Relaxed structures: P21/m HfSe3(001) on R-3m CaUO4(11-20)

2 cells of HfSe3(001) on 1 of CaUO4(11-20), with [110] along [1-10-1]; the film is strained by +2.3% and −4.1% in the plane and +1.3% along its normal. The learned potential PET-MAD placed the film on the substrate, for up to three pairs of terminations. DFT then relaxed up to 6 Å on each side of the interface, with the rest of the substrate held and the rest of the film rigid, and the same atoms of each slab alone.

The interface (10 Ca, 12 Hf, 40 O, 36 Se and 10 U atoms), relaxed in r2SCAN+rVV10:
108
Lattice="6.286 0 0 -2.3669 6.2476 0 0 0 60.48" pbc="T T F"
O 4.978 0.616 7.388
O 2.895 2.103 7.425
O 1.062 4.117 7.437
O -1.024 5.609 7.388
Ca -1.174 3.122 7.549
U 0.793 6.241 7.586
O 0.108 2.423 9.305
U 1.967 3.116 9.305
O 3.822 3.815 9.301
Ca -2.36 6.244 9.344
O 2.204 0.816 9.438
O 1.732 5.423 9.441
O 4.987 0.714 11.326
O 2.873 2.296 11.27
Ca -1.182 3.123 11.298
O 1.05 3.952 11.276
O -1.068 5.532 11.324
U 0.779 6.244 11.322
Ca 0 0 13.219
O 2.263 0.857 13.219
O 0.116 2.425 13.219
U 1.96 3.124 13.219
O 3.803 3.822 13.219
O 1.657 5.39 13.219
U 3.143 0 15.147
O 4.986 0.698 15.147
O 2.84 2.267 15.147
Ca -1.183 3.124 15.147
O 1.079 3.981 15.147
O -1.067 5.549 15.147
Ca 0 0 17.076
O 2.263 0.857 17.076
O 0.116 2.425 17.076
U 1.96 3.124 17.076
O 3.803 3.822 17.076
O 1.657 5.39 17.076
U 3.143 0 19.004
O 4.986 0.698 19.004
O 2.84 2.267 19.004
Ca -1.183 3.124 19.004
O 1.079 3.981 19.004
O -1.067 5.549 19.004
Ca 0.001 -0.001 20.926
O 2.256 0.841 20.943
O 0.117 2.411 20.91
U 1.961 3.123 20.901
O 3.804 3.834 20.912
O 1.667 5.406 20.943
O 2.882 2.281 22.8
O 1.042 3.964 22.799
O 5.004 0.697 22.905
Ca -1.181 3.123 22.877
O -1.077 5.548 22.905
U 0.781 6.245 22.939
U 1.962 3.121 24.64
Ca -2.362 6.243 24.671
O 2.241 0.987 24.798
O 0.145 2.492 24.821
O 3.776 3.757 24.824
O 1.677 5.265 24.789
Se 6.046 0.329 27.803
Se 4.022 1.543 27.754
Se 1.722 3.453 27.82
Se -0.302 4.668 27.757
Hf -0.303 2.518 29.405
Hf 1.659 5.649 29.406
Se 1.87 0.956 30.395
Se 3.83 4.08 30.396
Se 5.012 0.954 31.384
Se 0.685 4.077 31.381
Hf 2.85 2.515 32.372
Hf -1.476 5.639 32.372
Se 2.882 0.366 34.007
Se 0.854 1.555 34.001
Se 4.841 3.49 34.007
Se 2.814 4.679 34.001
Se 5.033 1.083 37.306
Se 3.001 2.262 37.309
Se 0.707 4.207 37.306
Se -1.325 5.386 37.309
Hf 3.036 0.11 38.943
Hf 4.996 3.233 38.943
Se 0.878 1.672 39.935
Se 2.838 4.796 39.935
Se 4.021 1.667 40.919
Se -0.305 4.791 40.919
Hf 6.186 0.107 41.914
Hf 1.86 3.23 41.914
Se 1.891 1.082 43.549
Se -0.136 2.27 43.542
Se 3.851 4.205 43.549
Se 1.823 5.394 43.542
Se 4.043 1.798 46.847
Se -0.284 4.922 46.847
Se 2.011 2.977 46.851
Se 3.97 6.101 46.851
Hf 2.046 0.825 48.484
Hf 4.005 3.949 48.484
Se -0.115 2.387 49.479
Se 1.845 5.511 49.479
Se 3.027 2.385 50.459
Se -1.299 5.509 50.459
Hf 5.189 0.827 51.464
Hf 0.862 3.951 51.464
Se 0.882 1.766 53.087
Se -1.12 3.022 53.081
Se 2.841 4.89 53.087
Se 0.84 6.146 53.081

The slab of R-3m CaUO4(11-20) alone (10 Ca, 40 O and 10 U atoms), relaxed in r2SCAN+rVV10:
60
Lattice="6.286 0 0 -2.3669 6.2476 0 0 0 30.72" pbc="T T F"
O 4.978 0.616 6.635
O -1.024 5.609 6.634
O 2.895 2.103 6.671
O 1.062 4.117 6.683
Ca -1.174 3.122 6.795
U 0.793 6.241 6.832
O 3.822 3.815 8.547
O 0.108 2.423 8.551
U 1.967 3.116 8.552
Ca -2.36 6.244 8.59
O 2.204 0.816 8.684
O 1.732 5.423 8.687
O 2.873 2.296 10.517
Ca -1.182 3.123 10.544
O 1.05 3.952 10.522
O 4.987 0.714 10.572
O -1.068 5.532 10.57
U 0.779 6.244 10.568
Ca 0 0 12.465
O 2.263 0.857 12.465
O 0.116 2.425 12.465
U 1.96 3.124 12.465
O 3.803 3.822 12.465
O 1.657 5.39 12.465
U 3.143 0 14.393
O 4.986 0.698 14.393
O 2.84 2.267 14.393
Ca -1.183 3.124 14.393
O 1.079 3.981 14.393
O -1.067 5.549 14.393
Ca 0 0 16.322
O 2.263 0.857 16.322
O 0.116 2.425 16.322
U 1.96 3.124 16.322
O 3.803 3.822 16.322
O 1.657 5.39 16.322
U 3.143 0 18.251
O 4.986 0.698 18.251
O 2.84 2.267 18.251
Ca -1.183 3.124 18.251
O 1.079 3.981 18.251
O -1.067 5.549 18.251
U 1.959 3.124 20.144
Ca 6.285 0 20.172
O 2.255 0.843 20.193
O 0.115 2.412 20.157
O 3.803 3.836 20.157
O 1.663 5.405 20.192
O 2.878 2.287 22.049
O 1.037 3.961 22.049
Ca 5.101 3.124 22.12
U 3.141 0 22.186
O 5 0.697 22.155
O -1.085 5.551 22.156
Ca 6.284 0.001 23.922
U 1.957 3.124 23.884
O 2.237 0.988 24.036
O 1.677 5.261 24.035
O 0.147 2.49 24.065
O 3.768 3.758 24.066

The strained slab of P21/m HfSe3(001) alone (12 Hf and 36 Se atoms), relaxed in r2SCAN+rVV10:
48
Lattice="6.286 0 0 -2.3669 6.2476 0 0 0 38.4" pbc="T T F"
Se 6.042 0.336 6.547
Se 1.716 3.46 6.548
Se 4.026 1.557 6.551
Se -0.301 4.68 6.551
Hf -0.271 2.508 8.178
Hf 1.688 5.631 8.178
Se 1.891 0.945 9.167
Se 3.851 4.069 9.167
Se 5.035 0.945 10.154
Se 0.708 4.069 10.154
Hf 2.871 2.505 11.144
Hf -1.455 5.629 11.144
Se 2.903 0.356 12.78
Se 0.875 1.545 12.773
Se 4.862 3.48 12.78
Se 2.835 4.668 12.773
Se 5.054 1.073 16.078
Se 3.022 2.252 16.081
Se 0.728 4.197 16.078
Se -1.304 5.376 16.081
Hf 3.057 0.1 17.715
Hf 5.017 3.223 17.715
Se 0.899 1.662 18.707
Se 2.859 4.786 18.707
Se 4.042 1.657 19.691
Se -0.284 4.781 19.691
Hf 6.207 0.097 20.686
Hf 1.881 3.22 20.686
Se 1.912 1.072 22.321
Se -0.115 2.26 22.314
Se 3.872 4.195 22.321
Se 1.844 5.384 22.314
Se 4.064 1.788 25.62
Se 2.032 2.967 25.623
Se -0.263 4.912 25.62
Se -2.295 6.091 25.623
Hf 2.067 0.815 27.256
Hf 4.026 3.938 27.256
Se -0.094 2.377 28.252
Se 1.866 5.501 28.252
Se 3.048 2.375 29.231
Se -1.278 5.499 29.231
Hf 5.21 0.817 30.236
Hf 0.883 3.941 30.236
Se 0.903 1.756 31.859
Se -1.099 3.012 31.853
Se 2.862 4.88 31.859
Se 0.861 6.135 31.853
